Relaxed structures from a DFT study of Mo(N(CH3)2)2 adsorbed on Mo(321)

They can include metastable forms and reference structures, such as a clean host or a free molecule. Learned potentials proposed many of the starting structures, and made any amorphous part.

A slab (C4H12Mo67N2), relaxed in rev-vdW-DF2 with the first 30 atoms held:
85
Lattice="9.9571 0 0 -1.9914 11.1768 0 0 0 25" pbc="T T F"
Mo 0 0 6
Mo 7.966 1.863 6
Mo 5.974 3.726 6
Mo 3.983 5.588 6
Mo 1.991 7.451 6
Mo 0 9.314 6
Mo 2.987 0.532 6.841
Mo 0.996 2.395 6.841
Mo 8.961 4.258 6.841
Mo 6.97 6.121 6.841
Mo 4.978 7.983 6.841
Mo 2.987 9.846 6.841
Mo 5.974 1.065 7.683
Mo 3.983 2.927 7.683
Mo 1.991 4.79 7.683
Mo 0 6.653 7.683
Mo 7.966 8.516 7.683
Mo 5.974 10.379 7.683
Mo 8.961 1.597 8.525
Mo 6.97 3.46 8.525
Mo 4.978 5.322 8.525
Mo 2.987 7.185 8.525
Mo 0.996 9.048 8.525
Mo -0.996 10.911 8.525
Mo 3.983 0.266 9.366
Mo 1.991 2.129 9.366
Mo 0 3.992 9.366
Mo 7.966 5.854 9.366
Mo 5.974 7.717 9.366
Mo 3.983 9.58 9.366
Mo 6.987 0.792 10.21
Mo 4.988 2.659 10.177
Mo 3.001 4.521 10.229
Mo 1.016 6.384 10.212
Mo -0.975 8.239 10.215
Mo 6.989 10.094 10.211
Mo 0.04 1.308 11.072
Mo 7.986 3.179 11.082
Mo 6.01 5.025 11.064
Mo 4.029 6.903 11.068
Mo 2.033 8.756 11.067
Mo 0.034 10.619 11.064
Mo 3.003 11.154 11.847
Mo 3.02 1.848 11.89
Mo 1.035 3.704 11.892
Mo -0.953 5.55 11.919
Mo 7.01 7.413 11.919
Mo 5.012 9.295 11.919
Mo 5.968 2.392 12.742
Mo 3.998 4.264 12.733
Mo 7.991 0.484 12.753
Mo 2.007 6.123 12.779
Mo 0.039 7.973 12.761
Mo 7.996 9.833 12.772
Mo 0.995 1.056 13.489
Mo 4.965 6.697 13.487
Mo 2.981 8.549 13.497
Mo 1.03 10.409 13.481
Mo 8.91 2.879 13.559
Mo 6.933 4.839 13.669
Mo 3.969 1.609 14.221
Mo 1.951 3.425 14.191
Mo -0.003 5.302 14.228
Mo 7.979 7.183 14.233
Mo 6.016 9.002 14.277
Mo 4.036 10.918 14.292
Mo 6.932 2.226 15.061
H 4.419 4.178 15.71
H 6.877 10.803 15.652
N 6.539 4.173 15.791
N 6.941 0.355 16.168
C 5.23 4.489 16.385
H 8.568 4.194 16.454
H 5.138 5.583 16.549
C 6.154 10.771 16.497
C 7.572 4.535 16.783
H 5.899 9.712 16.757
H 7.611 5.637 16.917
H 5.145 0.971 17.128
C 6.057 0.396 17.349
H 8.684 0.005 17.375
H 5.108 3.98 17.362
H 3.758 10.553 17.649
H 7.348 4.079 17.768
H 6.577 0.864 18.207

A slab (C4H12Mo67N2), relaxed in rev-vdW-DF2 with the first 30 atoms held:
85
Lattice="9.9571 0 0 -1.9914 11.1768 0 0 0 25" pbc="T T F"
Mo 0 0 6
Mo 7.966 1.863 6
Mo 5.974 3.726 6
Mo 3.983 5.588 6
Mo 1.991 7.451 6
Mo 0 9.314 6
Mo 2.987 0.532 6.841
Mo 0.996 2.395 6.841
Mo 8.961 4.258 6.841
Mo 6.97 6.121 6.841
Mo 4.978 7.983 6.841
Mo 2.987 9.846 6.841
Mo 5.974 1.065 7.683
Mo 3.983 2.927 7.683
Mo 1.991 4.79 7.683
Mo 0 6.653 7.683
Mo 7.966 8.516 7.683
Mo 5.974 10.379 7.683
Mo 8.961 1.597 8.525
Mo 6.97 3.46 8.525
Mo 4.978 5.322 8.525
Mo 2.987 7.185 8.525
Mo 0.996 9.048 8.525
Mo -0.996 10.911 8.525
Mo 3.983 0.266 9.366
Mo 1.991 2.129 9.366
Mo 0 3.992 9.366
Mo 7.966 5.854 9.366
Mo 5.974 7.717 9.366
Mo 3.983 9.58 9.366
Mo 6.987 0.792 10.211
Mo 4.988 2.659 10.177
Mo 3.001 4.521 10.229
Mo 1.016 6.384 10.213
Mo -0.975 8.239 10.215
Mo 6.989 10.094 10.211
Mo 0.039 1.309 11.073
Mo 7.986 3.179 11.083
Mo 6.01 5.025 11.064
Mo 4.029 6.903 11.068
Mo 2.033 8.756 11.067
Mo 0.034 10.619 11.064
Mo 3.003 11.154 11.847
Mo 3.019 1.848 11.89
Mo 1.034 3.704 11.892
Mo -0.954 5.55 11.919
Mo 7.01 7.413 11.919
Mo 5.011 9.295 11.919
Mo 5.968 2.391 12.743
Mo 3.998 4.264 12.732
Mo 7.991 0.484 12.755
Mo 2.006 6.122 12.779
Mo 0.038 7.973 12.761
Mo 7.996 9.834 12.772
Mo 0.995 1.056 13.489
Mo 4.963 6.698 13.487
Mo 2.979 8.549 13.497
Mo 1.03 10.409 13.482
Mo 8.909 2.879 13.561
Mo 6.933 4.84 13.668
Mo 3.968 1.608 14.22
Mo 1.949 3.425 14.191
Mo -0.004 5.303 14.227
Mo 7.979 7.184 14.233
Mo 6.012 9 14.275
Mo 4.036 10.917 14.293
Mo 6.929 2.229 15.062
H 4.415 4.173 15.705
H 6.88 10.822 15.675
N 6.535 4.179 15.787
N 6.935 0.363 16.169
C 5.225 4.491 16.38
H 8.563 4.212 16.451
H 5.126 5.585 16.538
C 6.154 10.791 16.515
C 7.565 4.547 16.781
H 5.906 9.733 16.781
H 7.597 5.649 16.914
H 5.126 0.97 17.112
C 6.043 0.406 17.344
H 8.67 0.038 17.395
H 5.103 3.985 17.358
H 3.752 10.562 17.65
H 7.343 4.09 17.766
H 6.552 0.887 18.202

A slab (C4H12Mo67N2), relaxed in rev-vdW-DF2 with the first 30 atoms held:
85
Lattice="9.9571 0 0 -1.9914 11.1768 0 0 0 25" pbc="T T F"
Mo 0 0 6
Mo 7.966 1.863 6
Mo 5.974 3.726 6
Mo 3.983 5.588 6
Mo 1.991 7.451 6
Mo 0 9.314 6
Mo 2.987 0.532 6.841
Mo 0.996 2.395 6.841
Mo 8.961 4.258 6.841
Mo 6.97 6.121 6.841
Mo 4.978 7.983 6.841
Mo 2.987 9.846 6.841
Mo 5.974 1.065 7.683
Mo 3.983 2.927 7.683
Mo 1.991 4.79 7.683
Mo 0 6.653 7.683
Mo 7.966 8.516 7.683
Mo 5.974 10.379 7.683
Mo 8.961 1.597 8.525
Mo 6.97 3.46 8.525
Mo 4.978 5.322 8.525
Mo 2.987 7.185 8.525
Mo 0.996 9.048 8.525
Mo -0.996 10.911 8.525
Mo 3.983 0.266 9.366
Mo 1.991 2.129 9.366
Mo 0 3.992 9.366
Mo 7.966 5.854 9.366
Mo 5.974 7.717 9.366
Mo 3.983 9.58 9.366
Mo 6.991 0.791 10.213
Mo 4.999 2.652 10.22
Mo 3.008 4.517 10.215
Mo 1.016 6.383 10.212
Mo -0.987 8.241 10.18
Mo 6.986 10.11 10.22
Mo 2.032 8.753 11.05
Mo 0.045 1.312 11.059
Mo 8.005 3.175 11.068
Mo 6.013 5.031 11.066
Mo 4.013 6.916 11.081
Mo 0.04 10.617 11.062
Mo 3.026 1.831 11.9
Mo 1.038 3.7 11.908
Mo -0.97 5.59 11.913
Mo 6.998 7.44 11.868
Mo 5.01 9.301 11.904
Mo 3.027 11.123 11.918
Mo 0.002 7.992 12.749
Mo 7.964 9.836 12.736
Mo 7.99 0.572 12.774
Mo 5.987 2.375 12.764
Mo 4.008 4.245 12.77
Mo 2.042 6.099 12.765
Mo 0.974 1.087 13.479
Mo 8.923 2.922 13.49
Mo 6.97 4.808 13.493
Mo 5.032 6.655 13.463
Mo 0.978 10.392 13.517
Mo 2.967 8.488 13.659
Mo 3.96 1.561 14.219
Mo 1.98 3.411 14.235
Mo 0.061 5.345 14.247
Mo 5.964 9.07 14.215
Mo 3.998 10.914 14.234
Mo 7.883 7.228 14.337
Mo 0.669 7.659 15.132
H 3.532 5.939 15.611
N 2.67 7.87 15.769
H -1.15 10.114 15.842
N -1.173 8.018 16.173
C 3.477 6.777 16.327
H 1.903 9.738 16.472
H 4.504 7.132 16.55
C -1.377 9.399 16.645
C 2.626 8.958 16.766
H 3.621 9.452 16.842
H 8.553 6.043 16.941
H 7.526 9.549 16.958
H 3.032 6.394 17.267
C 8.497 7.087 17.286
H -0.731 9.617 17.519
H 7.482 7.271 17.687
H 2.358 8.564 17.767
H -0.739 7.221 18.115

A slab (C4H12Mo67N2), relaxed in rev-vdW-DF2 with the first 30 atoms held:
85
Lattice="9.9571 0 0 -1.9914 11.1768 0 0 0 25" pbc="T T F"
Mo 0 0 6
Mo 7.966 1.863 6
Mo 5.974 3.726 6
Mo 3.983 5.588 6
Mo 1.991 7.451 6
Mo 0 9.314 6
Mo 2.987 0.532 6.841
Mo 0.996 2.395 6.841
Mo 8.961 4.258 6.841
Mo 6.97 6.121 6.841
Mo 4.978 7.983 6.841
Mo 2.987 9.846 6.841
Mo 5.974 1.065 7.683
Mo 3.983 2.927 7.683
Mo 1.991 4.79 7.683
Mo 0 6.653 7.683
Mo 7.966 8.516 7.683
Mo 5.974 10.379 7.683
Mo 8.961 1.597 8.525
Mo 6.97 3.46 8.525
Mo 4.978 5.322 8.525
Mo 2.987 7.185 8.525
Mo 0.996 9.048 8.525
Mo -0.996 10.911 8.525
Mo 3.983 0.266 9.366
Mo 1.991 2.129 9.366
Mo 0 3.992 9.366
Mo 7.966 5.854 9.366
Mo 5.974 7.717 9.366
Mo 3.983 9.58 9.366
Mo 6.991 0.791 10.215
Mo 4.999 2.657 10.212
Mo 2.996 4.515 10.18
Mo 1.012 6.384 10.219
Mo -0.975 8.242 10.213
Mo 6.991 10.103 10.22
Mo 0.038 1.305 11.065
Mo 7.996 3.19 11.081
Mo 6.014 5.028 11.05
Mo 4.023 6.891 11.062
Mo 2.036 8.763 11.059
Mo 0.04 10.626 11.068
Mo 3.013 1.864 11.913
Mo 1.024 3.713 11.868
Mo -0.963 5.576 11.904
Mo 7.01 7.397 11.919
Mo 5.017 9.281 11.9
Mo 3.03 11.151 11.907
Mo 3.985 4.267 12.749
Mo 1.991 6.11 12.735
Mo 7.991 0.519 12.769
Mo 6.024 2.373 12.764
Mo 0.025 8.022 12.774
Mo 7.978 9.826 12.764
Mo 0.996 1.082 13.493
Mo 9.015 2.929 13.464
Mo 4.961 6.665 13.519
Mo 2.966 8.537 13.478
Mo 0.957 10.373 13.49
Mo 6.952 4.761 13.659
Mo 4.044 1.619 14.247
Mo -0.01 5.343 14.214
Mo 7.982 7.189 14.234
Mo 5.952 9.012 14.219
Mo 3.97 10.862 14.235
Mo 1.912 3.501 14.335
Mo 4.655 3.935 15.135
H 7.511 2.193 15.594
N 6.66 4.128 15.766
H 2.831 6.39 15.843
N 2.807 4.293 16.171
C 7.461 3.026 16.315
H 8.49 3.374 16.541
H 5.915 6.001 16.482
C 2.6 5.672 16.643
C 6.629 5.21 16.77
H 7.629 5.692 16.847
H 2.565 2.316 16.934
H 1.544 5.822 16.949
H 7.014 2.639 17.252
C 2.519 3.36 17.282
H 3.24 5.889 17.521
H 1.509 3.55 17.69
H 6.359 4.814 17.769
H 3.247 3.485 18.107
